Relaxed point defects in TeSr2Be2O3 (P-6)

Each is one defect in a periodic cell, named by the atoms that it adds and removes. Nearby atoms may have rearranged, and its site needn't be the most stable one. Unless it was free, the lattice is the bulk crystal's, which may come from another functional.

Te in place of one Sr atom (Be16O24Sr15Te9, charge -4), loosely relaxed in r2SCAN:
64
Lattice="-4.8575 -8.4134 0 -9.715 0 0 0 0 -15.0023" pbc="T T T"
O -8.162 -2.75 -14.988
O -5.705 -1.638 -14.86
O -8.236 -5.913 -14.804
O -5.394 -4.274 -14.779
Be -4.816 -2.866 -14.806
O -3.291 -2.68 -14.795
O -10.661 -6.925 -14.716
Be -9.739 -5.693 -14.731
O -10.356 -4.292 -14.722
Sr -4.379 -0.012 -13.274
Sr -2.634 -4.503 -13.194
Te -5.634 -7.55 -13.07
Sr -7.185 -4.423 -13.096
Te -7.18 -1.447 -11.183
Te -9.676 -5.634 -11.085
Te -2.605 -1.616 -10.984
Te -4.783 -5.062 -10.688
Sr -4.935 -8.287 -9.719
Sr -4.931 -0.025 -9.27
Sr -11.974 -4.132 -9.113
Sr -7.318 -4.084 -9.143
O -12.763 -8.352 -7.628
O -5.758 -6.824 -7.65
Be -4.858 -5.549 -7.572
O -0.901 -1.539 -7.629
Be -2.436 -1.374 -7.566
O -7.922 -8.375 -7.527
Be -12.151 -6.957 -7.516
Be -7.274 -6.987 -7.546
O -5.751 -1.531 -7.488
Be -7.284 -1.339 -7.517
O -10.618 -6.806 -7.445
O -8.166 -5.749 -7.387
O -3.318 -5.716 -7.426
Be -9.689 -5.583 -7.386
Be -4.861 -2.791 -7.447
Be -9.7 -2.74 -7.438
O -8.186 -2.579 -7.38
O -3.336 -2.622 -7.395
O -10.274 -4.16 -7.304
O -5.525 -4.165 -7.329
Sr -4.849 -8.352 -5.94
Sr -9.688 -8.4 -5.76
Sr -7.293 -4.19 -5.652
Sr -2.454 -4.167 -5.674
Te -4.755 -5.573 -3.907
Te -7.259 -1.421 -3.898
Te -2.449 -1.347 -3.904
Te -9.712 -5.619 -3.651
Sr -0.018 -0.024 -1.776
Sr -5.126 -0.019 -1.656
Sr -7.163 -4.476 -1.596
Sr -12.014 -4.1 -1.618
O -6.01 -6.503 -0.989
O -10.697 -1.961 -0.72
O -7.639 -0.109 -0.595
O -3.012 -0.095 -0.397
O -13.061 -5.891 -0.213
Be -2.36 -1.486 -0.221
Be -12.162 -7.132 -0.075
Be -7.193 -7.087 -0.124
Be -4.93 -5.783 -0.064
Be -9.697 -2.917 -0.051
Be -7.253 -1.493 -0.042

Te in place of one Sr atom (Be16O24Sr15Te9, charge +1, atomic moments summing to 0.6 μB), loosely relaxed in r2SCAN:
64
Lattice="-4.8575 -8.4134 0 -9.715 0 0 0 0 -15.0023" pbc="T T T"
O -8.267 -5.841 -14.955
O -5.484 -4.216 -14.966
Be -4.857 -2.822 -14.986
O -3.323 -2.688 -15
O -5.759 -1.573 -14.972
Be -7.291 -1.495 -14.986
Be -12.226 -7.08 -14.948
O -7.985 -0.099 -14.839
Sr -9.669 -8.36 -13.316
Sr -12.201 -4.321 -13.301
Sr -7.309 -4.312 -13.286
Te -9.589 -0.505 -13.071
Te -2.156 -1.368 -11.436
Te -7.403 -1.277 -11.335
Te -9.696 -5.606 -11.249
Te -4.856 -5.417 -11.193
Sr -9.67 -8.268 -9.185
Sr -4.865 -8.246 -9.194
Sr -12.089 -4.202 -9.23
Sr -7.315 -4.195 -9.179
O -3.319 -2.605 -7.576
O -5.74 -1.501 -7.597
O -12.761 -8.365 -7.506
O -7.899 -8.367 -7.515
Be -12.141 -6.964 -7.466
O -10.614 -6.812 -7.454
O -8.182 -5.734 -7.46
O -3.318 -5.721 -7.501
O -10.325 -4.152 -7.462
O -5.486 -4.147 -7.46
Be -4.849 -2.756 -7.543
Be -9.7 -2.75 -7.496
O -8.173 -2.607 -7.499
O -0.879 -1.503 -7.538
Be -7.274 -1.359 -7.513
Be -2.41 -1.363 -7.517
Be -7.275 -6.967 -7.447
O -5.755 -6.802 -7.438
Be -9.71 -5.562 -7.426
Be -4.851 -5.549 -7.444
Sr -14.552 -8.404 -5.711
Sr -9.719 -8.407 -5.722
Sr -7.282 -4.157 -5.699
Sr -2.436 -4.156 -5.74
Te -4.813 -5.595 -3.798
Te -9.699 -5.62 -3.746
Te -7.253 -1.404 -3.724
Te -2.397 -1.393 -3.746
Sr -4.862 -8.405 -1.755
Sr -7.247 -4.35 -1.755
Sr -2.465 -4.257 -1.799
Sr -4.865 -0.036 -1.795
O -5.853 -6.81 -0.278
Be -7.322 -7.055 -0.064
O -3.374 -5.835 -0.056
Be -4.901 -5.648 -0.061
O -10.7 -6.918 -0.006
Be -9.789 -5.662 -0.016
O -10.389 -4.243 -0.026
Be -9.709 -2.874 -0.03
O -8.182 -2.747 -0.04
O -10.594 -1.584 -0.002
Be -2.437 -1.433 -0.016
O -3.079 -0.045 -0.047

Te in place of one Sr atom (Be16O24Sr15Te9, charge -1, atomic moments summing to 0.6 μB), loosely relaxed in r2SCAN:
64
Lattice="-4.8575 -8.4134 0 -9.715 0 0 0 0 -15.0023" pbc="T T T"
O -10.277 -4.197 -14.994
O -5.484 -4.21 -14.966
O -3.332 -2.667 -14.996
O -8.182 -5.789 -14.853
Be -9.687 -5.605 -14.91
Be -4.847 -2.825 -14.925
O -5.749 -1.592 -14.865
O -10.639 -6.8 -14.839
Sr -12.091 -4.332 -13.405
Sr -9.641 -8.387 -13.262
Sr -7.355 -4.015 -13.315
Te -6.412 -7.148 -11.532
Te -4.759 -4.629 -11.256
Te -2.736 -1.67 -11.255
Te -9.687 -5.575 -11.179
Te -7.271 -1.31 -11.191
Sr -7.277 -4.199 -9.204
Sr -9.627 -0.182 -9.173
Sr -4.859 -0.043 -9.228
Sr -12.008 -4.249 -9.116
Be -12.104 -7.064 -7.456
Be -7.227 -7.094 -7.525
O -10.579 -6.906 -7.467
O -5.697 -6.943 -7.5
O -12.997 -5.821 -7.51
O -8.124 -5.847 -7.488
Be -4.82 -5.674 -7.463
O -5.47 -4.276 -7.466
Be -4.823 -2.884 -7.475
O -8.147 -2.695 -7.459
O -10.585 -1.656 -7.473
O -5.703 -1.628 -7.499
O -3.02 -0.069 -7.518
Be -9.648 -5.685 -7.429
O -10.26 -4.274 -7.372
Be -9.659 -2.872 -7.405
O -3.295 -2.732 -7.435
Be -7.228 -1.458 -7.428
Be -2.408 -1.474 -7.44
O -7.861 -0.05 -7.422
Sr -12.101 -4.25 -5.683
Sr -7.248 -4.306 -5.707
Sr -9.675 -0.058 -5.705
Sr -4.839 -0.073 -5.724
Te -4.744 -5.613 -3.869
Te -7.206 -1.575 -3.873
Te -2.456 -1.389 -3.863
Te -9.681 -5.684 -3.718
Sr -9.688 -0.006 -1.852
Sr -12.048 -4.06 -1.776
Sr -7.199 -4.438 -1.737
Sr -5.061 -0.009 -1.691
O -12.491 -8.4 -0.637
O -5.887 -6.69 -0.6
O -10.702 -1.712 -0.544
Be -12.138 -7.011 -0.16
O -3.346 -5.785 -0.151
Be -4.881 -5.623 -0.192
Be -9.697 -2.778 -0.203
O -8.172 -2.626 -0.183
Be -7.257 -1.392 -0.185
Be -2.429 -1.407 -0.172
Be -7.278 -7.029 -0.095
O -3.08 -0.01 -0.099

Te in place of one Sr atom (Be16O24Sr15Te9, charge -3, atomic moments summing to 0.6 μB), loosely relaxed in r2SCAN:
64
Lattice="-4.8575 -8.4134 0 -9.715 0 0 0 0 -15.0023" pbc="T T T"
O -3.305 -2.686 -14.882
O -5.714 -1.611 -14.854
O -10.646 -6.892 -14.769
O -8.218 -5.864 -14.841
Be -9.722 -5.666 -14.792
O -10.322 -4.259 -14.803
O -5.432 -4.249 -14.827
Be -4.828 -2.848 -14.839
Sr -9.393 -8.41 -13.217
Sr -12.223 -4.389 -13.206
Sr -7.275 -4.276 -13.152
Te -6.013 -7.5 -12.567
Te -7.206 -1.404 -11.188
Te -9.709 -5.602 -11.098
Te -2.68 -1.743 -11.066
Te -4.733 -5.056 -10.911
Sr -4.938 -8.375 -9.589
Sr -4.911 -0.019 -9.281
Sr -7.285 -4.131 -9.19
Sr -11.989 -4.206 -9.102
O -12.756 -8.383 -7.608
Be -7.264 -7.01 -7.551
O -5.744 -6.849 -7.641
O -10.598 -1.558 -7.625
O -7.904 -8.402 -7.544
Be -12.139 -6.99 -7.508
O -10.609 -6.829 -7.457
Be -4.848 -5.585 -7.536
Be -9.683 -2.771 -7.461
Be -4.842 -2.804 -7.469
O -5.732 -1.547 -7.504
Be -7.266 -1.37 -7.538
Be -2.42 -1.401 -7.549
O -8.155 -5.772 -7.423
O -13.029 -5.75 -7.425
Be -9.679 -5.604 -7.404
O -5.499 -4.188 -7.408
O -8.166 -2.616 -7.439
O -3.317 -2.648 -7.402
O -10.267 -4.183 -7.313
Sr -14.549 -8.384 -5.906
Sr -4.821 -0.01 -5.756
Sr -7.284 -4.204 -5.704
Sr -2.429 -4.188 -5.675
Te -4.763 -5.577 -3.886
Te -7.236 -1.448 -3.886
Te -2.444 -1.36 -3.889
Te -9.694 -5.636 -3.672
Sr -9.706 -0.026 -1.838
Sr -5.076 -0.016 -1.65
Sr -7.164 -4.496 -1.627
Sr -12.008 -4.093 -1.642
O -5.938 -6.589 -0.816
O -10.681 -1.856 -0.633
O -7.676 -0.069 -0.552
O -3.02 -0.065 -0.259
Be -2.381 -1.464 -0.194
Be -12.156 -7.098 -0.061
Be -7.217 -7.065 -0.064
O -13.064 -5.856 -0.106
Be -4.889 -5.685 -0.131
Be -9.68 -2.87 -0.088
Be -7.254 -1.462 -0.065
O -8.149 -2.724 -0.037

Te in place of one Be atom (Be15O24Sr16Te9, charge +4), relaxed in r2SCAN:
64
Lattice="-4.8575 -8.4134 0 -9.715 0 0 0 0 -15.0023" pbc="T T T"
O -12.867 -5.628 -14.989
O -5.663 -6.937 -14.893
O -5.639 -4.087 -14.867
Te -4.775 -5.535 -14.025
Sr -9.791 -8.304 -13.4
Sr -11.705 -3.747 -13.413
Sr -7.815 -4.114 -13.267
Sr -9.393 -0.526 -13.291
Te -6.202 -6.788 -11.408
Te -10.098 -5.56 -11.292
Te -7.032 -1.616 -11.261
Te -2.483 -0.931 -11.264
Sr -9.809 -8.36 -9.089
Sr -12.077 -4.191 -9.052
Sr -7.451 -4.213 -9.147
Sr -9.553 -0.156 -9.046
O -5.485 -4.232 -7.651
Be -7.268 -7.041 -7.481
O -5.735 -6.904 -7.508
O -13.043 -5.783 -7.535
Be -4.866 -5.639 -7.532
Be -4.859 -2.831 -7.502
O -3.332 -2.667 -7.458
O -3.072 -0.01 -7.474
Be -12.13 -7.007 -7.388
O -10.615 -6.841 -7.362
O -8.164 -5.79 -7.445
O -10.315 -4.214 -7.42
Be -9.713 -2.81 -7.373
O -8.196 -2.632 -7.44
O -10.627 -1.585 -7.432
O -5.74 -1.588 -7.395
Be -2.444 -1.406 -7.418
O -7.863 -0.002 -7.365
Be -9.688 -5.621 -7.346
Be -7.256 -1.417 -7.344
Sr -4.87 -8.386 -5.666
Sr -12.145 -4.227 -5.683
Sr -7.212 -4.209 -5.728
Sr -4.827 -0.022 -5.676
Te -9.633 -5.564 -3.774
Te -4.826 -5.579 -3.679
Te -7.286 -1.37 -3.713
Te -2.345 -1.417 -3.735
Sr -9.643 -8.391 -1.977
Sr -12.076 -4.166 -1.964
Sr -14.555 -8.392 -1.895
Sr -7.292 -4.158 -1.913
Be -9.61 -5.619 -0.272
Be -9.673 -2.763 -0.262
O -10.539 -6.822 -0.241
O -10.185 -4.189 -0.19
O -5.733 -1.461 -0.18
Be -2.473 -1.39 -0.164
Be -7.24 -1.295 -0.222
O -7.896 -8.396 -0.113
O -12.742 -8.295 -0.054
Be -12.017 -6.979 -0.137
O -8.079 -5.753 -0.062
Be -4.877 -2.67 -0.056
O -3.371 -2.662 -0.064
O -8.195 -2.494 -0.07
Be -7.289 -7.034 -0.008
O -0.956 -1.641 -0.004

Te in place of one Be atom (Be15O24Sr16Te9, charge +2), loosely relaxed in r2SCAN:
64
Lattice="-4.8575 -8.4134 0 -9.715 0 0 0 0 -15.0023" pbc="T T T"
O -7.843 -8.396 -14.94
Be -7.245 -6.985 -14.922
O -8.15 -5.761 -14.927
O -5.508 -4.182 -14.938
Be -9.713 -2.857 -14.924
Be -4.904 -2.784 -14.93
O -8.2 -2.681 -14.93
O -3.383 -2.598 -14.939
O -10.634 -1.633 -14.931
Be -2.429 -1.405 -14.777
Sr -4.85 -8.396 -13.17
Sr -12.132 -4.219 -13.172
Sr -4.873 -0.01 -13.172
Sr -7.283 -4.203 -13.127
Te -9.698 -5.62 -11.258
Te -4.825 -5.601 -11.255
Te -7.28 -1.387 -11.254
Te -2.41 -1.4 -11.311
Sr -4.877 -8.404 -9.27
Sr -12.126 -4.195 -9.269
Sr -4.856 -0.018 -9.265
Sr -7.289 -4.206 -9.216
O -7.934 -8.412 -7.504
Be -12.146 -7.012 -7.548
Be -7.297 -7.018 -7.475
O -5.77 -6.859 -7.484
O -10.624 -6.842 -7.524
O -3.34 -5.78 -7.524
Be -9.714 -5.599 -7.505
Be -4.869 -5.612 -7.506
O -10.344 -4.196 -7.484
Be -9.72 -2.794 -7.476
Be -4.848 -2.809 -7.476
O -3.323 -2.664 -7.51
O -5.752 -1.568 -7.481
O -0.893 -1.546 -7.507
Be -7.282 -1.41 -7.504
Be -2.431 -1.403 -7.493
O -7.903 -0.001 -7.521
O -8.184 -5.762 -7.43
O -5.492 -4.205 -7.427
O -8.188 -2.653 -7.43
Sr -14.52 -8.393 -5.781
Sr -9.767 -8.37 -5.786
Sr -12.157 -4.269 -5.789
Sr -7.287 -4.205 -5.72
Te -2.42 -1.404 -3.98
Te -9.764 -5.659 -3.565
Te -7.313 -1.293 -3.552
Te -4.749 -5.657 -3.548
Sr -2.361 -3.807 -1.812
Sr -4.543 -0.271 -1.806
Sr -0.398 -0.141 -1.808
Sr -7.293 -4.208 -1.702
Te -12.135 -7.01 -1.159
O -10.534 -6.935 -0.104
O -3.301 -5.665 -0.122
O -8.024 -0.028 -0.132
O -5.714 -6.859 -0.009
Be -9.652 -5.592 -0.028
Be -4.907 -5.569 -0.04
O -10.368 -4.247 -0.018
Be -7.301 -1.467 -0.043
O -5.78 -1.522 -0.017

Te in place of one Be atom (Be15O24Sr16Te9, charge +3, atomic moments summing to 0.6 μB), loosely relaxed in r2SCAN:
64
Lattice="-4.8575 -8.4134 0 -9.715 0 0 0 0 -15.0023" pbc="T T T"
O -12.751 -8.324 -14.982
Be -7.265 -7.03 -14.96
Be -4.859 -2.689 -14.995
O -5.645 -6.924 -14.842
O -5.623 -4.095 -14.752
Te -4.696 -5.547 -13.972
Sr -11.711 -3.828 -13.394
Sr -9.725 -8.35 -13.314
Sr -7.782 -4.092 -13.234
Sr -9.569 -0.48 -13.244
Te -6.163 -6.467 -11.441
Te -10.042 -5.613 -11.275
Te -7.176 -1.503 -11.25
Te -2.483 -1.351 -11.241
Sr -9.765 -8.384 -9.164
Sr -7.436 -4.176 -9.172
Sr -2.398 -4.139 -9.122
Sr -9.662 -0.115 -9.115
O -3.332 -5.76 -7.563
O -5.494 -4.209 -7.64
O -12.757 -8.4 -7.451
O -7.928 -8.408 -7.492
Be -12.143 -6.999 -7.468
Be -7.28 -7.018 -7.497
O -5.75 -6.873 -7.508
O -8.18 -5.772 -7.478
Be -4.869 -5.615 -7.543
O -10.333 -4.202 -7.466
Be -4.87 -2.809 -7.5
O -10.622 -6.845 -7.424
Be -9.708 -5.614 -7.416
Be -9.722 -2.8 -7.401
O -8.204 -2.625 -7.436
O -3.345 -2.65 -7.426
O -5.756 -1.563 -7.447
O -0.918 -1.573 -7.439
Be -7.278 -1.394 -7.411
Be -2.448 -1.395 -7.419
Sr -4.851 -8.38 -5.715
Sr -12.134 -4.229 -5.718
Sr -7.237 -4.202 -5.746
Sr -4.838 -0.004 -5.709
Te -9.627 -5.583 -3.759
Te -4.832 -5.567 -3.699
Te -7.263 -1.368 -3.713
Te -2.335 -1.393 -3.74
Sr -12.064 -4.155 -1.963
Sr -14.52 -8.378 -1.851
Sr -7.273 -4.169 -1.869
Sr -4.769 0 -1.921
Be -9.653 -2.785 -0.261
O -10.515 -6.863 -0.163
Be -9.603 -5.643 -0.224
O -10.177 -4.21 -0.192
Be -2.45 -1.407 -0.154
O -7.859 -8.405 -0.069
Be -12.005 -7.014 -0.106
O -12.879 -5.683 -0.122
O -3.354 -2.675 -0.077
O -8.172 -2.533 -0.087
O -10.645 -1.65 -0.063
O -5.723 -1.478 -0.103
Be -7.238 -1.311 -0.12
O -8.069 -5.761 -0.044

Te in place of one Be atom (Be15O24Sr16Te9, charge +1, atomic moments summing to 0.6 μB), loosely relaxed in r2SCAN:
64
Lattice="-4.8575 -8.4134 0 -9.715 0 0 0 0 -15.0023" pbc="T T T"
Be -9.65 -5.537 -14.968
O -3.373 -2.567 -14.954
O -5.785 -1.518 -14.979
O -7.857 -8.368 -14.93
Be -7.261 -6.955 -14.923
O -10.531 -6.833 -14.925
O -8.143 -5.711 -14.891
O -5.492 -4.168 -14.95
Be -9.713 -2.805 -14.948
Be -4.893 -2.772 -14.916
O -8.192 -2.673 -14.935
O -10.616 -1.568 -14.93
Be -2.413 -1.373 -14.802
Sr -9.719 -8.394 -13.175
Sr -4.808 -8.324 -13.231
Sr -12.127 -4.275 -13.218
Sr -7.257 -4.17 -13.136
Te -2.389 -1.396 -11.313
Te -9.683 -5.596 -11.232
Te -4.836 -5.586 -11.229
Te -7.273 -1.362 -11.245
Sr -2.421 -4.191 -9.26
Sr -4.851 -0.021 -9.255
Sr -0.019 -0.003 -9.272
Sr -7.286 -4.212 -9.228
Be -12.153 -7.022 -7.54
Be -7.301 -7.028 -7.482
O -10.629 -6.86 -7.499
O -5.775 -6.87 -7.51
O -8.193 -5.777 -7.452
O -3.343 -5.786 -7.53
Be -9.722 -5.615 -7.499
Be -4.875 -5.62 -7.518
O -10.35 -4.209 -7.464
O -5.501 -4.214 -7.454
Be -9.725 -2.807 -7.482
Be -4.86 -2.82 -7.483
O -8.196 -2.663 -7.47
O -3.333 -2.674 -7.495
O -5.758 -1.575 -7.495
O -0.902 -1.561 -7.516
Be -7.29 -1.418 -7.513
Be -2.438 -1.415 -7.481
O -7.913 -0.009 -7.519
O -3.08 -0.01 -7.48
Sr -14.543 -8.404 -5.794
Sr -12.17 -4.285 -5.775
Sr -4.913 -0.004 -5.76
Sr -7.303 -4.215 -5.73
Te -2.391 -1.451 -3.947
Te -4.864 -5.611 -3.684
Te -7.334 -1.401 -3.658
Te -9.753 -5.709 -3.555
Sr -2.456 -3.938 -1.774
Sr -4.55 -0.336 -1.795
Sr -0.341 -0.073 -1.811
Sr -7.294 -4.222 -1.708
Te -11.964 -7.086 -1.202
O -8.046 -0.043 -0.169
O -5.739 -6.824 -0.031
O -3.306 -5.698 -0.013
Be -4.858 -5.567 -0.019
O -10.362 -4.189 -0.033
Be -7.31 -1.445 -0.046

Sr in place of one O atom (Be16O23Sr17Te8, charge +3, atomic moments summing to 0.4 μB), relaxed in r2SCAN:
64
Lattice="-4.8575 -8.4134 0 -9.715 0 0 0 0 -15.0023" pbc="T T T"
Be -7.246 -7.032 -14.965
O -5.718 -6.911 -14.997
O -8.174 -5.832 -14.996
O -10.335 -4.285 -14.965
O -5.44 -4.268 -14.933
O -10.601 -1.668 -14.898
O -2.959 -0.037 -14.898
Be -12.057 -6.97 -14.828
Be -9.683 -2.898 -14.814
Be -4.852 -2.874 -14.795
O -3.339 -2.652 -14.838
O -5.725 -1.604 -14.783
O -8.177 -2.692 -14.742
Be -2.397 -1.45 -14.721
Be -7.168 -1.649 -14.38
Sr -9.623 -8.359 -13.122
Sr -7.26 -4.456 -13.106
Sr -12.127 -4.235 -13.109
Sr -0.124 -0.003 -13.1
Te -7.267 -1.431 -11.517
Te -4.787 -5.656 -11.255
Te -2.427 -1.436 -11.258
Te -9.725 -5.627 -11.235
Sr -7.291 -4.218 -9.277
Sr -9.721 -0.02 -9.274
Sr -4.893 -0.008 -9.277
Sr -2.441 -4.222 -9.249
O -7.938 -8.404 -7.555
Be -7.307 -7.006 -7.557
O -5.78 -6.856 -7.558
O -8.211 -2.644 -7.564
Be -2.452 -1.398 -7.566
O -12.79 -8.408 -7.537
Be -12.161 -7.007 -7.518
O -10.634 -6.858 -7.518
O -8.198 -5.759 -7.519
O -3.345 -5.768 -7.48
Be -9.731 -5.608 -7.532
Be -4.875 -5.609 -7.538
O -10.359 -4.202 -7.503
O -5.507 -4.204 -7.524
Be -9.738 -2.804 -7.543
Be -4.879 -2.807 -7.537
O -3.357 -2.642 -7.542
O -5.782 -1.565 -7.522
O -0.922 -1.562 -7.538
Be -7.31 -1.399 -7.539
Sr -4.916 -8.4 -5.848
Sr -7.315 -4.184 -5.826
Sr -2.447 -4.161 -5.821
Sr -4.846 -0.003 -5.831
Te -2.474 -1.399 -3.853
Te -9.607 -5.572 -3.713
Te -4.935 -5.528 -3.71
Te -7.379 -1.396 -3.641
Sr -12.119 -6.901 -2.617
Sr -0.421 -0.165 -1.75
Sr -2.338 -3.817 -1.662
Sr -7.285 -4.147 -1.634
Sr -4.635 -0.352 -1.621
O -12.989 -5.888 -0.272
O -10.606 -6.983 -0.181
Be -9.699 -5.684 -0.068
Be -4.817 -5.666 -0.073

Sr in place of one O atom (Be16O23Sr17Te8, charge +1, atomic moments summing to 0.3 μB), loosely relaxed in r2SCAN:
64
Lattice="-4.8575 -8.4134 0 -9.715 0 0 0 0 -15.0023" pbc="T T T"
O -5.733 -6.918 -14.953
O -8.16 -5.77 -14.995
O -5.444 -4.271 -14.971
O -10.324 -4.236 -14.971
Be -7.267 -7.01 -14.868
Be -4.888 -2.853 -14.856
Be -9.712 -2.827 -14.861
O -8.214 -2.547 -14.944
O -5.786 -1.616 -14.944
O -7.893 -8.411 -14.777
Be -12.126 -7.171 -14.836
O -3.371 -2.639 -14.804
O -0.944 -1.625 -14.832
Be -2.452 -1.411 -14.607
Sr -9.886 -8.391 -13.168
Sr -12.176 -4.424 -13.186
Sr -7.29 -4.194 -13.184
Sr -9.629 -0.002 -13.1
Te -2.433 -1.472 -11.303
Te -9.692 -5.628 -11.24
Te -4.882 -5.632 -11.202
Te -7.289 -1.474 -11.141
Sr -12.144 -4.227 -9.293
Sr -7.3 -4.249 -9.258
Sr -4.854 -0.035 -9.278
Sr -0.028 -0.034 -9.277
Be -12.15 -7.035 -7.521
Be -7.287 -7.029 -7.51
O -10.622 -6.885 -7.508
O -5.762 -6.874 -7.5
O -13.039 -5.784 -7.497
O -8.19 -5.794 -7.467
Be -9.722 -5.635 -7.517
Be -4.856 -5.627 -7.523
O -10.35 -4.228 -7.52
O -5.488 -4.222 -7.498
Be -9.716 -2.832 -7.516
Be -4.865 -2.823 -7.521
O -8.194 -2.671 -7.483
O -3.339 -2.667 -7.529
O -10.617 -1.591 -7.509
O -5.757 -1.578 -7.492
Be -7.292 -1.419 -7.528
Be -2.43 -1.426 -7.544
O -7.931 -0.015 -7.517
O -3.05 -0.017 -7.536
Sr -12.136 -4.198 -5.811
Sr -7.279 -4.212 -5.793
Sr -9.728 -0.026 -5.802
Sr -4.822 -0.016 -5.816
Te -7.271 -1.427 -3.779
Te -2.402 -1.41 -3.822
Te -9.611 -5.561 -3.746
Te -4.894 -5.565 -3.738
Sr -12.099 -6.962 -2.503
Sr -7.282 -4.136 -1.652
Sr -2.399 -3.841 -1.615
Sr -4.596 -0.261 -1.586
Sr -0.292 -0.174 -1.633
O -10.605 -6.909 -0.263
O -12.998 -5.893 -0.313
Be -9.699 -5.654 -0.083
Be -4.818 -5.685 -0.086
Be -7.298 -1.276 -0.017

Sr in place of one O atom (Be16O23Sr17Te8, charge -1, atomic moments summing to 0.8 μB), loosely relaxed in r2SCAN:
64
Lattice="-4.8575 -8.4134 0 -9.715 0 0 0 0 -15.0023" pbc="T T T"
Be -9.628 -5.66 -14.99
Be -7.232 -1.251 -14.969
Be -12.074 -7.169 -14.938
Be -7.197 -7.036 -14.91
O -8.088 -5.785 -14.948
O -5.415 -4.295 -14.943
Be -4.839 -2.881 -14.89
Be -9.657 -2.806 -14.878
O -5.722 -1.622 -14.943
O -10.23 -4.248 -14.803
O -3.321 -2.672 -14.829
O -8.157 -2.483 -14.753
O -10.641 -1.622 -14.771
O -3.017 -0.008 -14.815
Be -2.435 -1.421 -14.633
Sr -12.174 -4.48 -13.25
Sr -9.85 -8.375 -13.175
Sr -7.256 -4.201 -13.187
Sr -9.567 -0.025 -13.163
Te -2.429 -1.469 -11.296
Te -9.676 -5.634 -11.213
Te -4.887 -5.644 -11.199
Te -7.264 -1.485 -11.114
Sr -2.443 -4.218 -9.257
Sr -4.873 -0.053 -9.257
Sr -7.319 -4.242 -9.229
Sr -0.057 -0.037 -9.243
O -10.655 -6.858 -7.624
O -3.384 -5.782 -7.596
Be -4.906 -5.622 -7.552
O -7.949 -0.023 -7.573
Be -12.186 -7.025 -7.479
Be -7.334 -7.038 -7.486
O -5.81 -6.871 -7.516
O -8.225 -5.787 -7.47
Be -9.755 -5.621 -7.549
O -10.38 -4.213 -7.491
O -5.531 -4.215 -7.488
Be -9.757 -2.81 -7.485
Be -4.885 -2.819 -7.49
O -8.228 -2.674 -7.507
O -3.359 -2.684 -7.511
O -5.785 -1.579 -7.488
O -0.928 -1.562 -7.473
Be -7.32 -1.425 -7.548
Be -2.467 -1.424 -7.462
O -3.106 -0.018 -7.498
Sr -14.521 -8.356 -5.773
Sr -9.852 -8.339 -5.778
Sr -12.206 -4.326 -5.774
Sr -7.332 -4.199 -5.766
Te -2.503 -1.388 -3.913
Te -7.272 -1.497 -3.772
Te -9.594 -5.558 -3.682
Te -5.082 -5.53 -3.678
Sr -12.204 -6.918 -2.757
Sr -0.225 -0.342 -1.712
Sr -7.369 -4.044 -1.632
Sr -11.838 -3.803 -1.648
Sr -4.639 -0.212 -1.634
O -12.941 -5.883 -0.387
O -10.529 -6.904 -0.165
Be -4.777 -5.702 -0.176
O -5.662 -6.967 -0.008

Sr in place of one Te atom (Be16O24Sr17Te7, charge +2), loosely relaxed in r2SCAN:
64
Lattice="-4.8575 -8.4134 0 -9.715 0 0 0 0 -15.0023" pbc="T T T"
Be -4.898 -5.629 -14.995
Be -4.892 -2.842 -14.983
O -0.928 -1.595 -14.98
Be -2.463 -1.451 -14.999
O -7.947 -0.021 -14.951
O -3.087 -0.046 -14.959
O -5.549 -4.232 -14.945
Sr -12.009 -4.297 -13.403
Sr -7.518 -4.309 -13.424
Sr -9.784 -8.401 -13.309
Sr -0.055 -0.01 -13.292
Te -9.78 -5.704 -11.256
Te -7.328 -1.579 -11.234
Te -2.533 -1.546 -11.207
Sr -4.937 -3.701 -10.79
Sr -9.717 -0.056 -9.256
Sr -9.741 -8.313 -9.166
Sr -7.735 -4.29 -9.058
Sr -11.806 -4.225 -9.031
O -5.269 -4.162 -8.398
Be -4.794 -5.571 -7.828
O -5.731 -6.781 -7.665
Be -4.778 -2.818 -7.713
O -7.87 0 -7.569
Be -12.127 -7.009 -7.465
Be -7.233 -7.022 -7.459
O -13.008 -5.747 -7.519
O -10.574 -1.57 -7.5
O -5.699 -1.612 -7.527
Be -7.225 -1.403 -7.462
O -3.005 -0.005 -7.503
O -10.604 -6.846 -7.359
O -3.279 -2.687 -7.417
Be -2.397 -1.417 -7.446
O -10.203 -4.201 -7.266
Be -9.658 -2.761 -7.291
O -8.138 -2.635 -7.326
O -8.143 -5.811 -7.228
Be -9.672 -5.655 -7.154
Sr -4.81 -8.315 -5.761
Sr -4.781 -0.1 -5.688
Sr -2.445 -4.217 -5.616
Sr -7.391 -4.162 -5.516
Te -4.894 -5.57 -3.801
Te -2.334 -1.402 -3.759
Te -7.28 -1.334 -3.753
Te -9.731 -5.654 -3.737
Sr -7.275 -4.202 -1.79
Sr -2.481 -4.216 -1.822
Sr -9.713 -0.002 -1.766
Sr -4.83 -0.047 -1.778
O -8.216 -5.844 -0.164
Be -9.738 -5.661 -0.195
Be -7.307 -7.072 -0.051
O -10.662 -6.875 -0.061
O -3.363 -5.789 -0.056
O -10.316 -4.231 -0.124
Be -9.731 -2.811 -0.098
O -8.213 -2.655 -0.088
Be -12.186 -7.038 -0.042
O -5.786 -6.893 -0.001
O -3.358 -2.707 -0.013
O -5.769 -1.581 -0.013
Be -7.299 -1.417 -0.03
